Relaxed structures from a DFT study of these cases:
- bis(cyclopentadienyl)ruthenium adsorbed on a full inhibitor layer of bis(dimethylamino)dimethylsilane (bound by SiMe2(NMe2)2 → SiC6H17N2* + ½ H2; 1.9 per nm²) on bare Ru(0001)
- the reaction RuCp2 → C10H9Ru* + H* (by C-H scission; RuCp2 = bis(cyclopentadienyl)ruthenium) at a full inhibitor layer of bis(dimethylamino)dimethylsilane (bound by SiMe2(NMe2)2 → SiC6H17N2* + ½ H2; 1.9 per nm²) on bare Ru(0001)
- the reaction [C6H17N2Si]* + RuCp2 → C5H5* + [C6H17N2Si]Ru(C5H5)* (RuCp2 = bis(cyclopentadienyl)ruthenium) at a full inhibitor layer of bis(dimethylamino)dimethylsilane (bound by SiMe2(NMe2)2 → SiC6H17N2* + ½ H2; 1.9 per nm²) on bare Ru(0001)
- bis(cyclopentadienyl)ruthenium adsorbed on a full inhibitor layer of bis(dimethylamino)dimethylsilane (bound by SiMe2(NMe2)2 → SiC6H17N2* + ½ H2; 1.9 per nm²), less one molecule per cell, on bare Ru(0001)
- the reaction RuCp2 → C10H9Ru* + H* (by C-H scission; RuCp2 = bis(cyclopentadienyl)ruthenium) at a full inhibitor layer of bis(dimethylamino)dimethylsilane (bound by SiMe2(NMe2)2 → SiC6H17N2* + ½ H2; 1.9 per nm²), less one molecule per cell, on bare Ru(0001)
- the reaction [C6H17N2Si]* + RuCp2 → C5H5* + [C6H17N2Si]Ru(C5H5)* (RuCp2 = bis(cyclopentadienyl)ruthenium) at a full inhibitor layer of bis(dimethylamino)dimethylsilane (bound by SiMe2(NMe2)2 → SiC6H17N2* + ½ H2; 1.9 per nm²), less one molecule per cell, on bare Ru(0001)

They can include metastable forms and reference structures, such as a clean host or a free molecule. Learned potentials proposed many of the starting structures, and made any amorphous part.

A slab (C28H61N6Ru101Si3), relaxed in r2SCAN+rVV10 with the first 50 atoms held:
199
Lattice="13.485 0 0 -6.7425 11.6784 0 0 0 30" pbc="T T F"
Ru 0 1.557 6
Ru 2.697 1.557 6
Ru 5.394 1.557 6
Ru 8.091 1.557 6
Ru 10.788 1.557 6
Ru -1.349 3.893 6
Ru 1.348 3.893 6
Ru 4.045 3.893 6
Ru 6.742 3.893 6
Ru 9.439 3.893 6
Ru -2.697 6.229 6
Ru 0 6.229 6
Ru 2.697 6.229 6
Ru 5.394 6.229 6
Ru 8.091 6.229 6
Ru -4.046 8.564 6
Ru -1.349 8.564 6
Ru 1.348 8.564 6
Ru 4.045 8.564 6
Ru 6.742 8.564 6
Ru -5.394 10.9 6
Ru -2.697 10.9 6
Ru 0 10.9 6
Ru 2.697 10.9 6
Ru 5.394 10.9 6
Ru 1.348 0.779 8.126
Ru 4.045 0.779 8.126
Ru 6.742 0.779 8.126
Ru 9.439 0.779 8.126
Ru 12.136 0.779 8.126
Ru 0 3.114 8.126
Ru 2.697 3.114 8.126
Ru 5.394 3.114 8.126
Ru 8.091 3.114 8.126
Ru 10.788 3.114 8.126
Ru -1.349 5.45 8.126
Ru 1.348 5.45 8.126
Ru 4.045 5.45 8.126
Ru 6.742 5.45 8.126
Ru 9.439 5.45 8.126
Ru -2.697 7.786 8.126
Ru 0 7.786 8.126
Ru 2.697 7.786 8.126
Ru 5.394 7.786 8.126
Ru 8.091 7.786 8.126
Ru -4.046 10.121 8.126
Ru -1.349 10.121 8.126
Ru 1.348 10.121 8.126
Ru 4.045 10.121 8.126
Ru 6.742 10.121 8.126
Ru -0.014 1.564 10.226
Ru 8.091 1.563 10.242
Ru 1.347 3.895 10.244
Ru 2.702 6.226 10.242
Ru -4.046 8.562 10.247
Ru -1.334 8.558 10.21
Ru 1.34 8.552 10.249
Ru 4.04 8.563 10.242
Ru 6.747 8.565 10.244
Ru -5.395 10.907 10.232
Ru 2.695 10.898 10.25
Ru 5.391 10.905 10.24
Ru 2.685 1.548 10.264
Ru 5.395 1.56 10.256
Ru 10.787 1.568 10.263
Ru -1.355 3.893 10.254
Ru 4.06 3.899 10.261
Ru 6.738 3.897 10.278
Ru 9.45 3.888 10.261
Ru -2.7 6.222 10.255
Ru -0.002 6.239 10.261
Ru 5.392 6.214 10.255
Ru 8.087 6.216 10.271
Ru -2.701 10.9 10.258
Ru 0.001 10.901 10.254
Ru 4.072 0.767 12.273
Ru 6.762 0.751 12.287
Ru 9.418 0.757 12.28
Ru 12.12 0.787 12.279
Ru 2.667 3.117 12.268
Ru 8.113 3.103 12.278
Ru 0.023 3.158 12.286
Ru -1.348 5.428 12.297
Ru 1.321 5.481 12.291
Ru 3.992 5.45 12.343
Ru 9.449 5.466 12.295
Ru -2.68 7.777 12.317
Ru 2.674 7.803 12.29
Ru 5.356 7.805 12.275
Ru 8.133 7.764 12.273
Ru -1.329 10.127 12.311
Ru 1.384 10.143 12.296
Ru 4.018 10.095 12.278
Ru 6.716 10.11 12.302
Ru 1.35 0.813 12.387
Ru 5.416 3.077 12.376
Ru 10.815 3.086 12.426
Ru 6.749 5.469 12.383
Ru -0.003 7.78 12.405
Ru -4.079 10.145 12.383
C -1.257 8.552 13.986
H -2.371 8.206 14.123
H -1.354 9.702 14.143
C -5.126 9.733 14.423
C 6.976 10.232 14.424
H 11.052 0.137 14.537
C 1.729 0.396 14.503
C 3.67 5.353 14.477
H 5.28 7.381 14.496
C -4.215 10.837 14.483
C 0.34 0.003 14.576
H 12.978 0.699 14.611
C 10.616 2.964 14.625
H 4.357 1.186 14.706
H 9.6 2.525 14.685
H 0.151 2.732 14.671
N 5.445 2.979 14.667
H 2.798 4.743 14.743
N 6.59 5.698 14.689
H 7.015 7.743 14.67
H 6.643 1.262 14.841
H 3.367 2.66 14.784
H 7.546 2.765 14.784
H 10.463 4.042 14.803
H -4.839 8.749 14.777
H 3.456 6.356 14.859
H 6.169 9.693 14.905
H 2.074 1.291 14.99
H 8.618 6.151 14.957
C 6.215 7.09 15.005
H 1.403 9.526 15.035
H -3.242 10.751 14.953
C 4.29 2.196 15.133
C 6.644 2.304 15.186
H 8.242 4.454 15.188
Si 5.205 4.679 15.183
C 7.875 5.459 15.372
H -1.555 5.724 15.404
H 2.715 8.411 15.352
H 2.761 11.665 15.352
H 0.077 4.312 15.456
C 3.845 11.534 15.486
C 0.304 3.253 15.622
H -0.646 10.878 15.633
H 4.044 10.474 15.666
Si -0.845 8.047 15.751
C 1.788 8.823 15.782
H 1.359 3.165 15.9
H -2.874 6.705 16.034
C -1.805 6.498 16.135
H 6.07 7.24 16.087
N 0.831 7.78 16.066
H 4.275 2.108 16.232
H 6.671 2.316 16.287
Si 11.213 2.438 16.271
H 7.789 5.627 16.456
N 11.094 0.666 16.605
N -0.528 2.664 16.686
H 2.247 6.374 16.72
N -1.535 9.322 16.746
H 2.058 9.39 16.69
C -0.953 10.649 16.657
H 7.544 9.419 16.933
Ru -0.196 0.479 17.022
H -4.121 11.41 17.036
H -1.682 11.412 16.964
C 5.216 4.655 17.073
H -1.63 6.114 17.142
C 1.322 6.855 17.063
H 0.596 6.067 17.254
H -0.067 10.771 17.306
H 9.132 3.067 17.408
H 4.338 4.118 17.442
H 10.275 4.4 17.419
H 6.101 4.198 17.525
H 5.139 5.674 17.463
C 10.184 3.322 17.568
C 7.493 10.287 17.571
C -5.023 11.351 17.624
H 9.248 0.535 17.659
C 10.311 0.297 17.799
C -0.27 3.403 17.936
H -0.641 4.43 17.874
H 1.545 7.354 18.022
H 3.65 10.899 17.96
H 0.807 3.441 18.112
C -1.944 9.031 18.108
H -2.459 8.072 18.162
H -2.641 9.799 18.464
C 6.453 10.596 18.483
C 1.266 0.626 18.573
H 10.426 3.101 18.609
H 10.682 0.811 18.683
H 5.581 9.986 18.669
H 1.782 1.535 18.842
H -0.743 2.905 18.779
H -1.096 9.006 18.815
C 0.014 0.173 19.12
H 12.936 0.643 19.914

A slab (C22H44N4Ru101Si2), relaxed in r2SCAN+rVV10 with the first 50 atoms held:
173
Lattice="13.485 0 0 -6.7425 11.6784 0 0 0 27.5" pbc="T T F"
Ru 0 1.557 6
Ru 2.697 1.557 6
Ru 5.394 1.557 6
Ru 8.091 1.557 6
Ru 10.788 1.557 6
Ru -1.349 3.893 6
Ru 1.348 3.893 6
Ru 4.045 3.893 6
Ru 6.742 3.893 6
Ru 9.439 3.893 6
Ru -2.697 6.229 6
Ru 0 6.229 6
Ru 2.697 6.229 6
Ru 5.394 6.229 6
Ru 8.091 6.229 6
Ru -4.046 8.564 6
Ru -1.349 8.564 6
Ru 1.348 8.564 6
Ru 4.045 8.564 6
Ru 6.742 8.564 6
Ru -5.394 10.9 6
Ru -2.697 10.9 6
Ru 0 10.9 6
Ru 2.697 10.9 6
Ru 5.394 10.9 6
Ru 1.348 0.779 8.126
Ru 4.045 0.779 8.126
Ru 6.742 0.779 8.126
Ru 9.439 0.779 8.126
Ru 12.136 0.779 8.126
Ru 0 3.114 8.126
Ru 2.697 3.114 8.126
Ru 5.394 3.114 8.126
Ru 8.091 3.114 8.126
Ru 10.788 3.114 8.126
Ru -1.349 5.45 8.126
Ru 1.348 5.45 8.126
Ru 4.045 5.45 8.126
Ru 6.742 5.45 8.126
Ru 9.439 5.45 8.126
Ru -2.697 7.786 8.126
Ru 0 7.786 8.126
Ru 2.697 7.786 8.126
Ru 5.394 7.786 8.126
Ru 8.091 7.786 8.126
Ru -4.046 10.121 8.126
Ru -1.349 10.121 8.126
Ru 1.348 10.121 8.126
Ru 4.045 10.121 8.126
Ru 6.742 10.121 8.126
Ru 5.396 1.558 10.248
Ru 8.087 1.557 10.232
Ru 9.446 3.891 10.243
Ru -4.04 8.567 10.246
Ru -1.351 8.565 10.237
Ru 6.744 8.567 10.244
Ru -5.392 10.902 10.242
Ru -0.001 10.904 10.248
Ru 5.395 10.903 10.25
Ru -0.008 1.561 10.271
Ru 2.694 1.555 10.252
Ru 10.802 1.559 10.254
Ru -1.342 3.885 10.255
Ru 1.345 3.888 10.262
Ru 4.056 3.89 10.257
Ru 6.731 3.904 10.275
Ru -2.695 6.229 10.251
Ru 0.001 6.229 10.264
Ru 2.702 6.223 10.254
Ru 5.4 6.218 10.251
Ru 8.086 6.225 10.256
Ru 1.345 8.565 10.258
Ru 4.042 8.566 10.252
Ru -2.698 10.906 10.256
Ru 2.698 10.899 10.255
Ru 1.39 0.768 12.287
Ru 4.028 0.759 12.29
Ru 6.759 0.793 12.274
Ru 9.409 0.779 12.262
Ru 2.682 3.093 12.277
Ru 8.099 3.108 12.266
Ru 10.738 3.113 12.346
Ru -1.376 5.466 12.286
Ru 1.356 5.459 12.275
Ru 9.452 5.473 12.283
Ru -2.737 7.773 12.287
Ru -0.009 7.763 12.332
Ru 2.708 7.784 12.288
Ru 5.383 7.823 12.273
Ru 8.133 7.82 12.282
Ru -4.058 10.128 12.303
Ru -1.361 10.131 12.339
Ru 1.371 10.135 12.333
Ru 4.053 10.087 12.282
Ru 6.762 10.093 12.281
Ru 12.137 0.729 12.375
Ru 0.015 3.124 12.404
Ru 5.406 3.083 12.384
Ru 4.015 5.462 12.351
Ru 6.769 5.489 12.385
C -0.222 9.432 14.235
H -1.214 10.026 14.219
C 10.406 2.986 14.474
C 3.831 5.565 14.501
H -1.416 5.019 14.553
H 5.638 7.562 14.589
N 12.12 0.56 14.652
H 9.53 2.388 14.749
H 3.351 2.827 14.699
N 5.441 3.043 14.674
N -0.188 3.284 14.74
H 0.325 5.319 14.748
N 6.752 5.733 14.67
H -1.065 7.388 14.733
H 7.4 7.742 14.722
H 4.239 10.462 14.676
H 1.22 11.12 14.72
H 0.741 0.266 14.753
H 10.02 0.264 14.823
H 4.243 1.314 14.808
H 7.514 2.621 14.813
H 2.918 5.076 14.849
H 3.763 6.606 14.839
C -0.22 8.06 14.775
C 0.99 10.066 14.787
H 6.517 10.482 14.826
H 6.451 1.226 14.918
H 10.258 3.983 14.897
H 8.832 5.95 14.874
C 4.224 2.359 15.146
H 8.25 4.301 15.099
C -0.505 4.687 15.075
C 6.541 7.146 15.055
C 4.21 11.466 15.13
H 1.435 2 15.183
C 6.569 2.274 15.223
Si 11.902 2.258 15.187
Si 5.322 4.774 15.179
C 6.564 11.527 15.164
H 1.773 3.726 15.279
C 8.025 5.34 15.301
C 1.032 2.959 15.495
C 0.985 7.87 15.535
C 1.723 9.084 15.534
H 1.301 6.945 15.995
H 2.688 9.234 15.992
H 6.452 7.25 16.148
H 4.143 2.38 16.244
H -0.656 4.827 16.157
H 4.231 11.355 16.224
H 6.594 2.319 16.322
H 6.597 11.538 16.263
H 7.994 5.504 16.387
Ru -0.195 9.413 16.506
H 0.85 2.958 16.578
H 4.893 0.101 16.935
H -3.063 9.382 17.015
C 11.847 2.2 17.076
C 5.367 4.748 17.069
H 10.888 1.784 17.393
C -1.483 10.905 17.45
H -0.849 1.611 17.549
H -1.586 3.21 17.491
H 6.23 4.238 17.503
H 4.467 4.268 17.461
H 5.363 5.771 17.453
C -2.13 9.634 17.497
C -0.254 10.806 18.172
C -1.306 8.745 18.252
H 0.462 11.601 18.322
H -1.521 7.709 18.468
C -0.143 9.468 18.666
H 0.672 9.075 19.255

A slab (C22H44N4Ru101Si2), relaxed in r2SCAN+rVV10 with the first 50 atoms held:
173
Lattice="13.485 0 0 -6.7425 11.6784 0 0 0 27.5" pbc="T T F"
Ru 0 1.557 6
Ru 2.697 1.557 6
Ru 5.394 1.557 6
Ru 8.091 1.557 6
Ru 10.788 1.557 6
Ru -1.349 3.893 6
Ru 1.348 3.893 6
Ru 4.045 3.893 6
Ru 6.742 3.893 6
Ru 9.439 3.893 6
Ru -2.697 6.229 6
Ru 0 6.229 6
Ru 2.697 6.229 6
Ru 5.394 6.229 6
Ru 8.091 6.229 6
Ru -4.046 8.564 6
Ru -1.349 8.564 6
Ru 1.348 8.564 6
Ru 4.045 8.564 6
Ru 6.742 8.564 6
Ru -5.394 10.9 6
Ru -2.697 10.9 6
Ru 0 10.9 6
Ru 2.697 10.9 6
Ru 5.394 10.9 6
Ru 1.348 0.779 8.126
Ru 4.045 0.779 8.126
Ru 6.742 0.779 8.126
Ru 9.439 0.779 8.126
Ru 12.136 0.779 8.126
Ru 0 3.114 8.126
Ru 2.697 3.114 8.126
Ru 5.394 3.114 8.126
Ru 8.091 3.114 8.126
Ru 10.788 3.114 8.126
Ru -1.349 5.45 8.126
Ru 1.348 5.45 8.126
Ru 4.045 5.45 8.126
Ru 6.742 5.45 8.126
Ru 9.439 5.45 8.126
Ru -2.697 7.786 8.126
Ru 0 7.786 8.126
Ru 2.697 7.786 8.126
Ru 5.394 7.786 8.126
Ru 8.091 7.786 8.126
Ru -4.046 10.121 8.126
Ru -1.349 10.121 8.126
Ru 1.348 10.121 8.126
Ru 4.045 10.121 8.126
Ru 6.742 10.121 8.126
Ru 8.087 1.556 10.238
Ru -4.044 8.565 10.248
Ru -1.348 8.569 10.238
Ru 1.345 8.564 10.248
Ru 6.746 8.569 10.248
Ru -5.394 10.904 10.242
Ru 2.695 10.898 10.244
Ru 5.393 10.904 10.248
Ru -0.01 1.56 10.273
Ru 2.691 1.556 10.25
Ru 5.394 1.56 10.252
Ru 10.801 1.56 10.253
Ru -1.343 3.884 10.255
Ru 1.344 3.888 10.256
Ru 4.056 3.89 10.261
Ru 6.731 3.901 10.275
Ru 9.446 3.892 10.252
Ru -2.697 6.227 10.257
Ru -0.003 6.232 10.254
Ru 2.701 6.223 10.255
Ru 5.399 6.221 10.252
Ru 8.088 6.229 10.258
Ru 4.042 8.567 10.255
Ru -2.694 10.903 10.253
Ru -0.005 10.898 10.252
Ru 6.755 0.738 12.288
Ru 1.389 0.764 12.289
Ru 4.032 0.751 12.296
Ru 9.4 0.758 12.267
Ru 2.685 3.091 12.277
Ru 8.101 3.112 12.271
Ru 10.744 3.12 12.347
Ru -1.36 5.484 12.29
Ru 1.34 5.482 12.278
Ru 4.013 5.459 12.342
Ru 9.447 5.478 12.29
Ru -2.694 7.789 12.3
Ru -0.006 7.791 12.299
Ru 2.667 7.803 12.293
Ru 5.384 7.822 12.278
Ru 8.135 7.823 12.284
Ru -4.05 10.129 12.302
Ru -1.349 10.119 12.305
Ru 1.345 10.123 12.302
Ru 4.027 10.088 12.286
Ru 6.76 10.102 12.283
Ru 12.126 0.734 12.379
Ru 0.015 3.125 12.403
Ru 5.4 3.084 12.383
Ru 6.767 5.488 12.385
C 10.444 3.069 14.478
C 3.808 5.498 14.482
H 5.518 7.535 14.499
N 12.05 0.575 14.648
H 7.621 2.807 14.624
H -1.271 5.072 14.618
N 5.519 3.032 14.661
N -0.135 3.262 14.721
N 6.719 5.759 14.671
H 7.273 7.798 14.699
H 4.088 10.519 14.69
H 0.654 0.177 14.813
H 9.92 0.357 14.765
H 4.488 1.203 14.835
H 6.715 1.311 14.846
H 9.557 2.505 14.783
H 2.917 4.96 14.813
H 0.478 5.285 14.811
H 6.356 10.441 14.822
H 3.461 2.634 14.877
H 10.339 4.079 14.884
H 8.782 6.097 14.9
H 3.686 6.522 14.855
C 6.426 7.172 15.006
H -2.159 7.257 15
H 1.467 7.65 14.997
H 1.081 10.297 15.032
H 1.438 1.884 15.07
C 6.752 2.374 15.121
C -0.377 4.671 15.114
H -2.502 9.902 15.149
C 4.09 11.538 15.107
C 4.408 2.23 15.215
Si 11.918 2.287 15.187
H 1.86 3.587 15.2
H 8.29 4.43 15.209
Si 5.315 4.754 15.178
C 6.445 11.476 15.181
C 8.002 5.464 15.343
C 1.091 2.852 15.423
C -2.217 7.826 15.921
C 1.401 8.255 15.893
C 1.2 9.669 15.909
C -2.397 9.24 15.999
H 6.278 7.304 16.089
H 6.876 2.452 16.212
H -0.502 4.774 16.202
H 4.072 11.453 16.202
H 4.442 2.203 16.314
H 6.44 11.462 16.28
H 7.942 5.69 16.417
H 0.948 2.83 16.512
Ru -0.481 8.707 16.913
C 11.872 2.235 17.073
C 5.311 4.741 17.063
C 1.486 7.803 17.245
C -2.128 7.317 17.255
C 1.16 10.092 17.274
H 10.907 1.831 17.39
H 4.399 4.257 17.423
H 5.278 5.769 17.436
C -2.416 9.606 17.379
H -0.833 1.635 17.547
H -1.55 3.244 17.487
H 6.162 4.243 17.533
H -2 6.283 17.536
H 1.645 6.784 17.565
H 1.022 11.105 17.621
H -2.537 10.606 17.768
C 1.335 8.938 18.102
C -2.25 8.419 18.158
H -2.231 8.364 19.235
H 1.355 8.927 19.181

A slab (C12H34N4Ru100Si2), relaxed in r2SCAN+rVV10 with the first 50 atoms held:
152
Lattice="13.485 0 0 -6.7425 11.6784 0 0 0 25" pbc="T T F"
Ru 0 1.557 6
Ru 2.697 1.557 6
Ru 5.394 1.557 6
Ru 8.091 1.557 6
Ru 10.788 1.557 6
Ru -1.349 3.893 6
Ru 1.348 3.893 6
Ru 4.045 3.893 6
Ru 6.742 3.893 6
Ru 9.439 3.893 6
Ru -2.697 6.229 6
Ru 0 6.229 6
Ru 2.697 6.229 6
Ru 5.394 6.229 6
Ru 8.091 6.229 6
Ru -4.046 8.564 6
Ru -1.349 8.564 6
Ru 1.348 8.564 6
Ru 4.045 8.564 6
Ru 6.742 8.564 6
Ru -5.394 10.9 6
Ru -2.697 10.9 6
Ru 0 10.9 6
Ru 2.697 10.9 6
Ru 5.394 10.9 6
Ru 1.348 0.779 8.126
Ru 4.045 0.779 8.126
Ru 6.742 0.779 8.126
Ru 9.439 0.779 8.126
Ru 12.136 0.779 8.126
Ru 0 3.114 8.126
Ru 2.697 3.114 8.126
Ru 5.394 3.114 8.126
Ru 8.091 3.114 8.126
Ru 10.788 3.114 8.126
Ru -1.349 5.45 8.126
Ru 1.348 5.45 8.126
Ru 4.045 5.45 8.126
Ru 6.742 5.45 8.126
Ru 9.439 5.45 8.126
Ru -2.697 7.786 8.126
Ru 0 7.786 8.126
Ru 2.697 7.786 8.126
Ru 5.394 7.786 8.126
Ru 8.091 7.786 8.126
Ru -4.046 10.121 8.126
Ru -1.349 10.121 8.126
Ru 1.348 10.121 8.126
Ru 4.045 10.121 8.126
Ru 6.742 10.121 8.126
Ru 2.691 1.557 10.248
Ru 8.087 1.557 10.238
Ru 9.445 3.892 10.25
Ru -4.043 8.566 10.25
Ru -1.349 8.569 10.241
Ru 1.347 8.564 10.249
Ru 6.746 8.569 10.247
Ru -5.395 10.904 10.241
Ru 2.694 10.899 10.244
Ru 5.394 10.905 10.247
Ru -0.01 1.561 10.274
Ru 5.394 1.56 10.251
Ru 10.801 1.559 10.252
Ru -1.342 3.884 10.254
Ru 1.343 3.887 10.257
Ru 4.056 3.89 10.259
Ru 6.73 3.901 10.275
Ru -2.697 6.229 10.256
Ru -0.004 6.231 10.254
Ru 2.702 6.224 10.255
Ru 5.399 6.22 10.251
Ru 8.088 6.228 10.258
Ru 4.042 8.567 10.254
Ru -2.695 10.902 10.252
Ru -0.003 10.898 10.251
Ru 6.756 0.735 12.286
Ru 1.388 0.765 12.287
Ru 4.032 0.751 12.293
Ru 9.4 0.756 12.266
Ru 2.684 3.089 12.276
Ru 8.102 3.114 12.269
Ru 10.742 3.117 12.344
Ru -1.361 5.488 12.291
Ru 1.341 5.483 12.277
Ru 4.014 5.459 12.341
Ru 9.449 5.477 12.288
Ru -2.691 7.793 12.304
Ru -0.001 7.793 12.299
Ru 2.663 7.803 12.295
Ru 5.384 7.822 12.276
Ru 8.135 7.823 12.283
Ru -4.048 10.129 12.303
Ru -1.35 10.118 12.304
Ru 1.343 10.119 12.304
Ru 4.026 10.088 12.285
Ru 6.76 10.101 12.283
Ru 12.127 0.732 12.379
Ru 0.014 3.128 12.406
Ru 5.399 3.082 12.381
Ru 6.768 5.49 12.385
C 10.436 3.058 14.474
C 3.806 5.493 14.484
H 5.503 7.524 14.505
N 12.056 0.573 14.643
H 7.616 2.797 14.616
N 5.514 3.026 14.648
H -1.293 5.071 14.614
N -0.143 3.268 14.712
N 6.716 5.758 14.664
H 7.256 7.801 14.7
H 4.1 10.517 14.695
H 0.66 0.18 14.804
H 9.929 0.352 14.767
H 4.474 1.202 14.825
H 6.708 1.304 14.842
H 9.553 2.489 14.781
H 2.916 4.951 14.81
H 0.454 5.295 14.808
H 6.366 10.443 14.823
H 3.455 2.638 14.869
H 10.325 4.069 14.875
H 8.777 6.098 14.91
H 3.676 6.516 14.854
C 6.415 7.167 15.007
H 1.431 1.897 15.07
C 6.745 2.367 15.112
C -0.396 4.674 15.107
C 4.101 11.537 15.109
C 4.401 2.229 15.204
Si 11.917 2.285 15.177
H 1.851 3.6 15.201
H 8.283 4.429 15.205
Si 5.317 4.746 15.168
C 6.454 11.479 15.178
C 7.994 5.462 15.344
C 1.082 2.864 15.421
H 6.269 7.291 16.091
H 6.867 2.45 16.202
H -0.527 4.769 16.195
H 4.089 11.458 16.205
H 4.437 2.201 16.302
H 6.452 11.472 16.277
H 7.922 5.678 16.418
H 0.933 2.844 16.509
C 11.884 2.229 17.064
C 5.351 4.714 17.054
H 10.925 1.823 17.393
H 4.449 4.23 17.435
H 5.341 5.734 17.444
H -0.813 1.631 17.528
H -1.534 3.238 17.479
H 6.212 4.204 17.493

A slab (C22H44N4Ru101Si2), relaxed in r2SCAN+rVV10 with the first 50 atoms held:
173
Lattice="13.485 0 0 -6.7425 11.6784 0 0 0 27.5" pbc="T T F"
Ru 0 1.557 6
Ru 2.697 1.557 6
Ru 5.394 1.557 6
Ru 8.091 1.557 6
Ru 10.788 1.557 6
Ru -1.349 3.893 6
Ru 1.348 3.893 6
Ru 4.045 3.893 6
Ru 6.742 3.893 6
Ru 9.439 3.893 6
Ru -2.697 6.229 6
Ru 0 6.229 6
Ru 2.697 6.229 6
Ru 5.394 6.229 6
Ru 8.091 6.229 6
Ru -4.046 8.564 6
Ru -1.349 8.564 6
Ru 1.348 8.564 6
Ru 4.045 8.564 6
Ru 6.742 8.564 6
Ru -5.394 10.9 6
Ru -2.697 10.9 6
Ru 0 10.9 6
Ru 2.697 10.9 6
Ru 5.394 10.9 6
Ru 1.348 0.779 8.126
Ru 4.045 0.779 8.126
Ru 6.742 0.779 8.126
Ru 9.439 0.779 8.126
Ru 12.136 0.779 8.126
Ru 0 3.114 8.126
Ru 2.697 3.114 8.126
Ru 5.394 3.114 8.126
Ru 8.091 3.114 8.126
Ru 10.788 3.114 8.126
Ru -1.349 5.45 8.126
Ru 1.348 5.45 8.126
Ru 4.045 5.45 8.126
Ru 6.742 5.45 8.126
Ru 9.439 5.45 8.126
Ru -2.697 7.786 8.126
Ru 0 7.786 8.126
Ru 2.697 7.786 8.126
Ru 5.394 7.786 8.126
Ru 8.091 7.786 8.126
Ru -4.046 10.121 8.126
Ru -1.349 10.121 8.126
Ru 1.348 10.121 8.126
Ru 4.045 10.121 8.126
Ru 6.742 10.121 8.126
Ru 5.396 1.555 10.245
Ru 8.089 1.553 10.229
Ru 10.799 1.559 10.25
Ru 4.065 3.889 10.248
Ru -0.006 6.226 10.244
Ru 2.703 6.225 10.242
Ru 5.41 6.227 10.223
Ru -4.032 8.563 10.248
Ru -1.347 8.571 10.237
Ru 1.345 8.558 10.241
Ru 4.04 8.566 10.244
Ru 6.735 8.571 10.247
Ru -5.392 10.902 10.228
Ru -2.704 10.896 10.23
Ru 2.703 10.904 10.243
Ru 5.391 10.909 10.25
Ru -0.007 1.568 10.278
Ru 2.686 1.561 10.255
Ru -1.34 3.873 10.262
Ru 1.341 3.883 10.26
Ru 6.727 3.903 10.281
Ru 9.449 3.892 10.262
Ru 8.082 6.214 10.277
Ru -2.698 6.254 10.281
Ru -0.002 10.89 10.259
Ru 4.034 0.748 12.276
Ru 1.384 0.772 12.283
Ru 6.763 0.751 12.268
Ru 9.408 0.769 12.259
Ru 2.72 3.119 12.305
Ru 8.096 3.113 12.275
Ru 10.743 3.105 12.337
Ru -1.348 5.439 12.29
Ru 4.015 5.432 12.289
Ru 9.43 5.415 12.288
Ru 1.335 5.494 12.259
Ru 0.027 7.756 12.295
Ru 2.697 7.784 12.267
Ru 5.378 7.813 12.274
Ru 8.046 7.777 12.317
Ru 1.341 10.109 12.339
Ru 4.067 10.086 12.27
Ru 6.725 10.121 12.266
Ru -1.335 10.171 12.335
Ru 12.129 0.745 12.377
Ru 5.419 3.035 12.372
Ru 0.016 3.121 12.41
Ru 6.717 5.472 12.395
Ru -4.025 10.148 12.365
Ru -2.658 7.741 12.502
H 8.147 7.958 14.136
C -4.221 8.281 14.056
H 2.934 3.679 14.233
C 3.383 4.716 14.186
H 2.172 10.266 14.204
C 10.371 3.043 14.456
Ru -0.721 8.97 14.542
C -3.906 9.664 14.465
H 7.601 3.293 14.597
H -1.394 5.065 14.554
H 4.569 7.074 14.631
C -3.242 7.367 14.607
H 0.737 0.413 14.712
N 12.111 0.632 14.663
H 9.522 2.404 14.721
N 5.546 2.847 14.665
H 2.654 5.355 14.703
H 2.158 7.627 14.729
H 4.285 10.505 14.744
H 5.028 0.805 14.762
H 7.219 1.58 14.757
N -0.182 3.324 14.804
H 0.324 5.381 14.838
H -3.473 6.322 14.793
H 6.157 7.828 14.805
C 1.425 9.743 14.825
H 6.555 10.591 14.816
H 10.025 0.286 14.89
H 10.169 4.029 14.894
N 6.191 5.708 14.858
H -4.704 10.235 14.939
H 3.666 1.902 15
H 1.543 2.147 15.147
C 6.927 2.584 15.084
Si 4.939 4.459 15.131
C -0.509 4.733 15.118
C 6.585 11.639 15.148
C 4.721 1.753 15.225
Si 11.868 2.33 15.192
C 5.528 7.001 15.156
C 1.508 8.36 15.195
C 4.234 11.514 15.18
C -2.668 9.537 15.288
H 8.104 4.919 15.365
C -2.388 8.126 15.51
C 0.984 2.943 15.636
C 7.391 5.657 15.719
H 7.886 6.628 15.691
C 0.484 10.376 15.705
H 0.259 11.43 15.746
H 1.641 3.801 15.751
H -2.515 10.278 16.068
H 7.048 2.66 16.177
H -0.724 4.877 16.189
H 5.361 7.131 16.235
H 6.65 11.655 16.246
H 4.862 1.679 16.313
C 0.633 8.131 16.269
H 4.279 11.421 16.274
H -2.084 7.696 16.461
H 0.686 2.62 16.639
C 0.004 9.372 16.593
H 7.136 5.447 16.766
H 0.458 7.183 16.756
C 4.611 4.405 16.987
C 11.72 2.268 17.079
H 3.768 3.739 17.189
H 10.703 1.965 17.337
H 4.334 5.392 17.367
H -0.717 9.522 17.383
H -1.616 3.263 17.508
H 12.404 1.586 17.59
H 5.457 4.049 17.58
